Relaxed surfaces of Al3As3Be2I4 (P-421m)

Miller indices refer to the conventional cell with roughly a = 5.6 Å, c = 41.6 Å. A slab's termination, or an adsorbate's site, needn't be the most stable one. Unless it was free, the lattice is the bulk crystal's, which may come from another functional.

A (001) slab (12 Al, 12 As, 8 Be and 16 I atoms), relaxed in r2SCAN+rVV10 with the first 36 atoms held:
48
Lattice="5.6007 0 0 0 5.6007 0 0 0 52.6622" pbc="T T F"
I 4.152 1.352 13.236
I 1.448 4.249 13.236
Be 2.8 0 14.877
Al 0 2.8 14.903
As 1.478 1.322 16.11
As 4.123 4.278 16.11
Al 0 0 17.554
Al 2.8 2.8 17.554
As 4.208 1.407 18.984
As 1.393 4.193 18.984
Al 2.8 0 20.406
Al 0 2.8 20.425
As 1.404 1.396 21.847
As 4.197 4.204 21.847
Al 0 0 23.278
Al 2.8 2.8 23.278
As 4.204 1.404 24.71
As 1.396 4.197 24.71
Al 2.8 0 26.131
Al 0 2.8 26.151
As 1.407 1.393 27.572
As 4.193 4.208 27.572
Al 0 0 29.003
Al 2.8 2.8 29.003
As 4.278 1.478 30.447
As 1.322 4.123 30.447
Al 2.8 0 31.654
Be 0 2.8 31.679
I 1.352 1.448 33.321
I 4.249 4.152 33.321
I 4.199 1.399 36.533
I 1.401 4.202 36.533
Be 2.8 0 37.976
Be 0 2.8 37.974
I 1.4 1.401 39.417
I 4.201 4.2 39.417
I 4.2 1.4 7.14
I 1.401 4.201 7.14
Be 2.8 0 8.583
Be 0 2.8 8.58
I 1.399 1.401 10.023
I 4.202 4.199 10.023
I 4.2 1.4 42.639
I 1.4 4.201 42.639
Be 2.8 0 44.081
Be 0 2.8 44.081
I 1.4 1.4 45.522
I 4.201 4.2 45.522

A (001) slab (12 Al, 12 As, 8 Be and 16 I atoms), relaxed in r2SCAN+rVV10 with the first 36 atoms held:
48
Lattice="5.6007 0 0 0 5.6007 0 0 0 52.6723" pbc="T T F"
Al 0 0 11.458
Al 2.8 2.8 11.458
As 4.208 1.407 12.889
As 1.393 4.193 12.889
Al 2.8 0 14.31
Al 0 2.8 14.329
As 1.404 1.396 15.751
As 4.197 4.204 15.751
Al 0 0 17.182
Al 2.8 2.8 17.182
As 4.204 1.404 18.614
As 1.396 4.197 18.614
Al 2.8 0 20.036
Al 0 2.8 20.055
As 1.407 1.393 21.476
As 4.193 4.208 21.476
Al 0 0 22.907
Al 2.8 2.8 22.907
As 4.278 1.478 24.351
As 1.322 4.123 24.351
Al 2.8 0 25.558
Be 0 2.8 25.583
I 1.352 1.448 27.225
I 4.249 4.152 27.225
I 4.199 1.399 30.437
I 1.401 4.202 30.437
Be 2.8 0 31.88
Be 0 2.8 31.878
I 1.4 1.401 33.321
I 4.201 4.2 33.321
I 4.2 1.4 36.543
I 1.4 4.201 36.543
Be 2.8 0 37.985
Be 0 2.8 37.985
I 1.4 1.4 39.426
I 4.201 4.2 39.426
I 4.152 1.352 7.14
I 1.448 4.249 7.14
Be 2.8 0 8.781
Al 0 2.8 8.807
As 1.478 1.322 10.014
As 4.123 4.278 10.014
I 4.2 1.4 42.649
I 1.401 4.201 42.649
Be 2.8 0 44.092
Be 0 2.8 44.089
I 1.399 1.401 45.532
I 4.202 4.199 45.532

A (001) slab (24 Al, 24 As, 16 Be and 32 I atoms), relaxed in r2SCAN+rVV10 with the first 50 atoms held:
96
Lattice="5.6007 0 0 0 5.6007 0 0 0 94.2669" pbc="T T F"
Al 2.8 0 26.131
Al 0 2.8 26.151
As 1.407 1.393 27.572
As 4.193 4.208 27.572
Al 0 0 29.003
Al 2.8 2.8 29.003
As 4.278 1.478 30.447
As 1.322 4.123 30.447
Al 2.8 0 31.654
Be 0 2.8 31.679
I 1.352 1.448 33.321
I 4.249 4.152 33.321
I 4.199 1.399 36.533
I 1.401 4.202 36.533
Be 2.8 0 37.976
Be 0 2.8 37.974
I 1.4 1.401 39.417
I 4.201 4.2 39.417
I 4.2 1.4 42.639
I 1.4 4.201 42.639
Be 2.8 0 44.081
Be 0 2.8 44.081
I 1.4 1.4 45.522
I 4.201 4.2 45.522
I 4.2 1.4 48.745
I 1.401 4.201 48.745
Be 2.8 0 50.187
Be 0 2.8 50.185
I 1.399 1.401 51.628
I 4.202 4.199 51.628
I 4.152 1.352 54.841
I 1.448 4.249 54.841
Be 2.8 0 56.482
Al 0 2.8 56.507
As 1.478 1.322 57.714
As 4.123 4.278 57.714
Al 0 0 59.159
Al 2.8 2.8 59.159
As 4.208 1.407 60.589
As 1.393 4.193 60.589
Al 2.8 0 62.01
Al 0 2.8 62.03
As 1.404 1.396 63.451
As 4.197 4.204 63.451
Al 0 0 64.883
Al 2.8 2.8 64.883
As 4.204 1.404 66.314
As 1.396 4.197 66.314
Al 2.8 0 67.736
Al 0 2.8 67.756
I 4.2 1.4 7.14
I 1.401 4.201 7.14
Be 2.8 0 8.583
Be 0 2.8 8.58
I 1.399 1.401 10.023
I 4.202 4.199 10.023
I 4.152 1.352 13.236
I 1.448 4.249 13.236
Be 2.8 0 14.877
Al 0 2.8 14.903
As 1.478 1.322 16.11
As 4.123 4.278 16.11
Al 0 0 17.554
Al 2.8 2.8 17.554
As 4.208 1.407 18.984
As 1.393 4.193 18.984
Al 2.8 0 20.406
Al 0 2.8 20.425
As 1.404 1.396 21.847
As 4.197 4.204 21.847
Al 0 0 23.278
Al 2.8 2.8 23.278
As 4.204 1.404 24.71
As 1.396 4.197 24.71
As 1.407 1.393 69.177
As 4.193 4.208 69.177
Al 0 0 70.607
Al 2.8 2.8 70.607
As 4.278 1.478 72.052
As 1.322 4.123 72.052
Al 2.8 0 73.259
Be 0 2.8 73.284
I 1.352 1.448 74.925
I 4.249 4.152 74.925
I 4.199 1.399 78.138
I 1.401 4.202 78.138
Be 2.8 0 79.581
Be 0 2.8 79.578
I 1.4 1.401 81.021
I 4.201 4.2 81.021
I 4.2 1.4 84.244
I 1.4 4.201 84.244
Be 2.8 0 85.685
Be 0 2.8 85.685
I 1.4 1.4 87.127
I 4.201 4.2 87.127
